Relaxed crystal structures

RbSmGaH7 (I4/mmm), relaxed in r2SCAN:
{"group": "I4/mmm", "cell": {"a": 6.056, "c": 18.17}, "sites": [["Rb", "4e", 0, 0, 0.1335], ["Sm", "4c", 0, 0.5, 0], ["Ga", "4e", 0, 0, 0.372], ["H", "4e", 0, 0, 0.2852], ["H", "8h", 0.1985, 0.1985, 0], ["H", "16n", 0, 0.2774, 0.3953]]}

RbSmGaH7 (P2/c), relaxed in r2SCAN:
{"group": "P2/c", "cell": {"a": 4.966, "b": 19.857, "c": 5.45, "beta": 85.48}, "sites": [["Sm", "2e", 0, 0.0606, 0.25], ["Sm", "2f", 0.5, 0.0816, 0.75], ["Ga", "2e", 0, 0.2182, 0.75], ["Rb", "2f", 0.5, 0.2426, 0.25], ["Ga", "2f", 0.5, 0.4169, 0.75], ["Rb", "2e", 0, 0.4082, 0.25], ["H", "4g", 0.2713, -0.0014, -0.0137], ["H", "2e", 0, 0.0637, 0.75], ["H", "2f", 0.5, 0.0826, 0.25], ["H", "4g", 0.2229, 0.138, 0.021], ["H", "4g", 0.2523, 0.176, 0.6227], ["H", "4g", 0.0739, 0.2681, 0.9673], ["H", "4g", 0.5269, 0.3713, 0.9861], ["H", "4g", 0.7606, 0.4619, 0.706]]}

RbSmGaH7 (P-1), relaxed in r2SCAN:
{"group": "P-1", "cell": {"a": 24.594, "b": 7.521, "c": 6.411, "alpha": 90.34, "beta": 89.3, "gamma": 90.1}, "sites": [["Sm", "2i", 0.0677, 0.3819, 0.0844], ["Sm", "2i", 0.0702, 0.8876, 0.0795], ["Sm", "2i", 0.0627, 0.1253, 0.5807], ["Sm", "2i", 0.0697, 0.6142, 0.5861], ["H", "2i", 0.0228, 0.3927, 0.4019], ["H", "2i", 0.0279, 0.8639, 0.4307], ["H", "2i", 0.0224, 0.1053, 0.9], ["H", "2i", 0.0256, 0.6352, 0.9302], ["H", "2i", 0.1103, 0.3501, 0.4411], ["H", "2i", 0.1165, 0.965, 0.3677], ["H", "2i", 0.1142, 0.1417, 0.9414], ["H", "2i", 0.1141, 0.584, 0.8752], ["H", "2i", 0.0839, 0.6331, 0.2468], ["H", "2i", 0.0436, 0.1282, 0.2448], ["H", "2i", 0.0488, 0.3754, 0.7518], ["H", "2i", 0.0874, 0.8766, 0.7399], ["Ga", "2i", 0.19, 0.6225, 0.2534], ["H", "2i", 0.168, 0.6467, 0.4879], ["H", "2i", 0.1685, 0.4485, 0.1378], ["H", "2i", 0.1772, 0.7919, 0.1122], ["H", "2i", 0.2545, 0.6009, 0.2689], ["Ga", "2i", 0.2965, 0.177, 0.7558], ["H", "2i", 0.3519, 0.0735, 0.7519], ["H", "2i", 0.2461, 0.044, 0.7522], ["H", "2i", 0.2912, 0.3003, 0.9582], ["H", "2i", 0.2917, 0.3053, 0.5594], ["Ga", "2i", 0.3627, 0.8363, 0.2562], ["H", "2i", 0.314, 0.973, 0.2559], ["H", "2i", 0.4184, 0.9442, 0.2537], ["H", "2i", 0.3597, 0.7144, 0.4583], ["H", "2i", 0.3602, 0.711, 0.0552], ["Ga", "2i", 0.4677, 0.3328, 0.7509], ["H", "2i", 0.5207, 0.4516, 0.7484], ["H", "2i", 0.4149, 0.4544, 0.7538], ["H", "2i", 0.4662, 0.2078, 0.9508], ["H", "2i", 0.4661, 0.2065, 0.5507], ["Rb", "2i", 0.2146, 0.1336, 0.2634], ["Rb", "2i", 0.265, 0.6617, 0.7682], ["Rb", "2i", 0.3817, 0.3409, 0.2552], ["Rb", "2i", 0.4464, 0.839, 0.7523]]}

RbSmGaH7 (P21/c), relaxed in r2SCAN:
{"group": "P2_1/c", "cell": {"a": 11.012, "b": 7.545, "c": 6.684, "beta": 107.97}, "sites": [["Sm", "4e", 0.0027, 0.118, 0.7856], ["H", "4e", 0.0559, 0.1171, 0.4614], ["Ga", "4e", 0.273, 0.0028, 0.1391], ["H", "4e", 0.1048, 0.1069, 0.1305], ["H", "4e", 0.0911, 0.8469, 0.9352], ["H", "4e", 0.2226, 0.1025, 0.9073], ["H", "4e", 0.2264, 0.8686, 0.2965], ["H", "4e", 0.3644, 0.1461, 0.2945], ["H", "4e", 0.3784, 0.8718, 0.0857], ["Rb", "4e", 0.3669, -0.0125, 0.683]]}

RbSmGaH7 (P-1), relaxed in r2SCAN:
{"group": "P-1", "cell": {"a": 41.141, "b": 3.898, "c": 6.543, "alpha": 90.19, "beta": 89.17, "gamma": 90.15}, "sites": [["Sm", "2i", 0.0416, 0.2509, 0.0813], ["Sm", "2i", 0.0409, 0.7501, 0.5836], ["Sm", "2i", 0.1212, 0.2524, 0.4065], ["Sm", "2i", 0.1248, 0.7545, 0.9076], ["H", "2i", 0.0158, 0.2504, 0.4213], ["H", "2i", 0.0154, 0.7503, 0.9113], ["H", "2i", 0.0669, 0.2524, 0.4074], ["H", "2i", 0.0676, 0.7502, 0.9153], ["H", "2i", 0.0983, 0.251, 0.0617], ["H", "2i", 0.0972, 0.7557, 0.586], ["H", "2i", 0.1518, 0.2353, 0.1077], ["H", "2i", 0.1489, 0.7612, 0.5198], ["H", "2i", 0.043, 0.2509, 0.745], ["H", "2i", 0.0384, 0.7513, 0.2459], ["H", "2i", 0.1277, 0.2539, 0.7429], ["H", "2i", 0.1151, 0.7517, 0.2365], ["Ga", "2i", 0.2098, 0.4858, 0.7711], ["H", "2i", 0.1952, 0.2725, 0.5893], ["H", "2i", 0.1827, 0.727, 0.8742], ["H", "2i", 0.2385, 0.7209, 0.6821], ["H", "2i", 0.2249, 0.2696, 0.9509], ["Ga", "2i", 0.2936, 0.4954, 0.2674], ["H", "2i", 0.2648, 0.2712, 0.3594], ["H", "2i", 0.2791, 0.7161, 0.0878], ["H", "2i", 0.3081, 0.7193, 0.4468], ["H", "2i", 0.3224, 0.2706, 0.1752], ["Ga", "2i", 0.3759, 0.4945, 0.7606], ["H", "2i", 0.3613, 0.2712, 0.5812], ["H", "2i", 0.3471, 0.7189, 0.8531], ["H", "2i", 0.4047, 0.7196, 0.6685], ["H", "2i", 0.3905, 0.2735, 0.9398], ["Ga", "2i", 0.4588, 0.5006, 0.2536], ["H", "2i", 0.43, 0.2756, 0.3457], ["H", "2i", 0.4442, 0.7218, 0.0744], ["H", "2i", 0.4733, 0.7239, 0.433], ["H", "2i", 0.4875, 0.2763, 0.161], ["Rb", "2i", 0.2116, 0.8066, 0.2713], ["Rb", "2i", 0.293, 0.1781, 0.7675], ["Rb", "2i", 0.3762, 0.8131, 0.2607], ["Rb", "2i", 0.4586, 0.182, 0.7536]]}

RbSmGaH7 (P-1), relaxed in r2SCAN:
{"group": "P-1", "cell": {"a": 6.488, "b": 6.397, "c": 27.017, "alpha": 89.88, "beta": 85.65, "gamma": 118.73}, "sites": [["Sm", "2i", 0.3179, -0.007, 0.0622], ["Sm", "2i", -0.0366, 0.3203, 0.0635], ["Sm", "2i", 0.638, 0.6468, 0.0594], ["H", "2i", 0.6592, -0.019, 0.0226], ["H", "2i", 0.0091, 0.6788, 0.0234], ["H", "2i", 0.3052, 0.3325, 0.0234], ["H", "2i", 0.6278, 0.0277, 0.104], ["H", "2i", 0.8445, 0.5532, 0.1054], ["H", "2i", 0.3594, 0.3124, 0.104], ["H", "2i", 0.298, 0.6463, 0.0768], ["H", "2i", 0.6481, 0.3199, 0.0359], ["H", "2i", -0.0312, -0.0203, 0.0742], ["Ga", "2i", 0.1531, 0.6243, 0.182], ["H", "2i", 0.3893, 0.6579, 0.2031], ["H", "2i", 0.2121, 0.8594, 0.15], ["H", "2i", 0.0249, 0.3781, 0.1554], ["H", "2i", -0.022, 0.6139, 0.2282], ["Ga", "2i", 0.8891, 0.0482, 0.3067], ["H", "2i", 0.8881, 0.2072, 0.3522], ["H", "2i", 0.6993, 0.0306, 0.2711], ["H", "2i", 0.1469, 0.1678, 0.2794], ["H", "2i", 0.8176, 0.7909, 0.3296], ["Ga", "2i", 0.3741, 0.208, 0.4268], ["H", "2i", 0.444, 0.4114, 0.3857], ["H", "2i", 0.4114, 0.7305, 0.5402], ["H", "2i", 0.2972, 0.9545, 0.404], ["H", "2i", 0.1622, 0.1897, 0.4636], ["Rb", "2i", 0.5284, 0.2715, 0.1963], ["Rb", "2i", 0.2295, 0.68, 0.3144], ["Rb", "2i", 0.707, -0.1398, 0.4374]]}

RbSmGaH7 (P21), relaxed in r2SCAN:
{"group": "P2_1", "cell": {"a": 25.16, "b": 7.488, "c": 6.422, "beta": 95.93}, "sites": [["Sm", "2a", 0.07, 0.382, 0.8676], ["Sm", "2a", 0.0643, 0.8844, 0.861], ["Sm", "2a", 0.0615, 0.1237, 0.3585], ["Sm", "2a", 0.0722, 0.623, 0.3638], ["H", "2a", 0.0243, 0.3981, 0.1631], ["H", "2a", 0.0239, 0.864, 0.1912], ["H", "2a", 0.0208, 0.1111, 0.6567], ["H", "2a", 0.0263, 0.6348, 0.6946], ["H", "2a", 0.1095, 0.3413, 0.2311], ["H", "2a", 0.1124, 0.9325, 0.18], ["H", "2a", 0.1125, 0.1287, 0.7472], ["H", "2a", 0.112, 0.6154, 0.693], ["H", "2a", 0.0846, 0.6325, 0.0337], ["H", "2a", 0.0442, 0.1316, 0.0172], ["H", "2a", 0.0559, 0.3784, 0.5252], ["H", "2a", 0.0794, 0.8774, 0.5307], ["Ga", "2a", 0.201, 0.562, 0.1177], ["H", "2a", 0.1712, 0.6315, 0.3115], ["H", "2a", 0.1668, 0.4287, 0.9623], ["H", "2a", 0.2184, 0.7265, 0.9853], ["H", "2a", 0.2517, 0.4494, 0.214], ["Ga", "2a", 0.2944, 0.1385, 0.6666], ["H", "2a", 0.246, 0.27, 0.6839], ["H", "2a", 0.3484, 0.2456, 0.6591], ["H", "2a", 0.2993, 0.0079, 0.8629], ["H", "2a", 0.2846, 0.0184, 0.4616], ["Ga", "2a", 0.3828, 0.623, 0.2009], ["H", "2a", 0.4378, 0.7253, 0.2022], ["H", "2a", 0.335, 0.7603, 0.205], ["H", "2a", 0.3829, 0.4938, 0.3979], ["H", "2a", 0.373, 0.499, 0.9979], ["Ga", "2a", 0.4542, -0.0647, 0.7291], ["H", "2a", 0.4025, 0.815, 0.694], ["H", "2a", 0.5064, 0.8142, 0.765], ["H", "2a", 0.4591, 0.0615, 0.5325], ["H", "2a", 0.4526, 0.0627, 0.9265], ["Rb", "2a", 0.2092, 0.0908, 0.1009], ["Rb", "2a", 0.292, 0.6357, 0.6471], ["Rb", "2a", 0.3766, 0.1247, 0.2111], ["Rb", "2a", 0.4624, 0.4354, 0.7464]]}

RbSmGaH7 (P21/c), relaxed in r2SCAN:
{"group": "P2_1/c", "cell": {"a": 22.013, "b": 7.494, "c": 6.807, "beta": 86.34}, "sites": [["Sm", "4e", 0.0727, 0.3805, 0.0694], ["Sm", "4e", 0.0771, 0.89, 0.0691], ["H", "4e", 0.0257, 0.3939, 0.3944], ["H", "4e", 0.0301, 0.8645, 0.4238], ["H", "4e", 0.1239, 0.3537, 0.4461], ["H", "4e", 0.1283, 0.9394, 0.3437], ["H", "4e", 0.0935, 0.6291, 0.2322], ["H", "4e", 0.0518, 0.1286, 0.2447], ["Ga", "4e", 0.2293, 0.5139, 0.2805], ["H", "4e", 0.1898, 0.4098, 0.1315], ["H", "4e", 0.1929, 0.6313, 0.4432], ["H", "4e", 0.2756, 0.6425, 0.1562], ["H", "4e", 0.271, 0.374, 0.3863], ["Ga", "4e", 0.4177, 0.0101, 0.251], ["H", "4e", 0.3745, 0.1322, 0.3896], ["H", "4e", 0.3754, 0.8817, 0.1342], ["H", "4e", 0.4575, 0.1317, 0.1046], ["H", "4e", 0.4597, 0.8913, 0.3774], ["Rb", "4e", 0.2496, 0.0112, 0.277], ["Rb", "4e", 0.4087, 0.5082, 0.2527]]}
